Relaxed structures: Fm-3m NaBr(110) on Pnma LaYO3(100)

2 cells of NaBr(110) on 1 of LaYO3(100), with [001] along [001]; the film is strained by +1.9% and −0.4% in the plane and −0.7% along its normal. The learned potential PET-MAD placed the film on the substrate, for up to three pairs of terminations. DFT then relaxed up to 6 Å on each side of the interface, with the rest of the substrate held and the rest of the film rigid, and the same atoms of each slab alone.

The interface (18 Br, 12 La, 18 Na, 36 O and 12 Y atoms), relaxed in r2SCAN+rVV10:
96
Lattice="5.8676 0 0 0 8.4871 0 0 0 50.4" pbc="T T F"
O 5.118 0.135 7.484
O 5.119 4.106 7.486
O 2.282 2.12 7.951
La 5.817 6.365 8.135
Y 3.102 0.098 8.345
Y 3.101 4.144 8.347
La 0.062 2.122 8.438
O 3.574 6.364 8.556
O 1.266 4.877 9.508
O 1.265 7.856 9.505
O 4.008 0.545 10.217
O 4.009 3.692 10.217
O 0.772 2.121 10.895
La 2.799 6.365 10.981
Y 0.029 0.01 11.299
Y 0.031 4.232 11.3
O 5.147 6.366 11.6
La 3.021 2.121 11.66
O 1.808 4.83 12.503
O 1.808 7.901 12.503
O 4.741 0.587 13.184
O 4.741 3.657 13.184
O 2.17 2.122 13.999
La 0.093 6.365 14.06
Y 2.934 0 14.362
Y 2.934 4.244 14.362
La 5.774 2.122 14.665
O 3.697 6.365 14.726
O 1.126 4.83 15.541
O 1.126 7.901 15.541
O 4.06 0.587 16.222
O 4.06 3.657 16.222
O 0.764 2.122 17.036
La 2.841 6.365 17.098
Y 0 0 17.4
Y 0 4.244 17.4
La 3.027 2.122 17.702
O 5.104 6.365 17.764
O 1.808 4.83 18.578
O 1.808 7.901 18.578
O 4.741 0.587 19.259
O 4.741 3.657 19.259
La 0.077 6.365 20.138
O 2.197 2.121 20.153
Y 2.945 4.245 20.434
Y 2.945 8.485 20.433
La 5.747 2.122 20.773
O 3.668 6.365 20.802
O 1.095 4.779 21.575
O 1.097 7.948 21.577
O 4.146 0.619 22.272
O 4.146 3.622 22.271
O 0.662 2.121 23.186
La 2.928 6.366 23.196
Y 0.097 4.328 23.452
Y 0.097 8.401 23.453
La 2.903 2.121 23.625
O 5.166 6.365 23.619
O 2.105 4.449 24.343
O 2.106 8.282 24.344
Br 4.944 0.149 26.366
Br 4.943 4.083 26.364
Na 2.022 4.347 26.529
Na 2.023 8.378 26.53
Na 4.955 6.36 28.305
Br 2.042 2.118 28.445
Na 4.981 2.117 28.457
Br 2.021 6.361 28.522
Na 2.028 0.013 30.535
Na 2.028 4.222 30.535
Br 4.961 4.254 30.505
Br 4.961 8.468 30.506
Br 2.026 2.117 32.585
Na 4.96 2.117 32.585
Br 2.026 6.361 32.585
Na 4.96 6.361 32.585
Na 2.026 4.239 34.652
Br 4.96 4.239 34.652
Na 2.026 8.483 34.652
Br 4.96 8.483 34.652
Br 2.026 2.117 36.719
Na 4.96 2.117 36.719
Br 2.026 6.361 36.719
Na 4.96 6.361 36.719
Na 2.024 4.241 38.756
Br 4.96 4.238 38.803
Na 2.024 8.484 38.756
Br 4.96 8.481 38.803
Br 2.03 2.119 40.82
Br 2.03 6.363 40.82
Na 4.966 2.12 40.952
Na 4.966 6.363 40.952
Na 2.029 4.241 42.721
Na 2.029 8.485 42.721
Br 4.964 4.238 42.957
Br 4.964 8.482 42.957

The strained slab of Fm-3m NaBr(110) alone (18 Br and 18 Na atoms), relaxed in r2SCAN+rVV10:
36
Lattice="5.8676 0 0 0 8.4871 0 0 0 30.24" pbc="T T F"
Br 4.953 4.241 6.815
Br 4.945 8.484 6.814
Na 2.018 4.243 7.045
Na 2.008 8.484 7.044
Na 4.949 2.121 8.806
Na 4.949 6.364 8.811
Br 2.015 2.12 8.95
Br 2.014 6.364 8.953
Na 2.015 4.239 11.019
Br 4.948 4.238 10.972
Na 2.019 8.484 11.018
Br 4.951 8.483 10.972
Br 2.016 2.117 13.054
Na 4.95 2.117 13.054
Br 2.016 6.361 13.054
Na 4.95 6.361 13.054
Na 2.016 4.239 15.121
Br 4.95 4.239 15.121
Na 2.016 8.482 15.121
Br 4.95 8.482 15.121
Br 2.016 2.117 17.188
Na 4.95 2.117 17.188
Br 2.016 6.361 17.188
Na 4.95 6.361 17.188
Na 2.014 4.24 19.225
Na 2.014 8.484 19.225
Br 4.95 4.237 19.272
Br 4.95 8.481 19.272
Br 2.019 2.119 21.289
Br 2.019 6.362 21.289
Na 4.956 2.119 21.422
Na 4.956 6.363 21.422
Na 2.019 4.241 23.19
Na 2.019 8.485 23.19
Br 4.954 4.238 23.426
Br 4.954 8.481 23.426
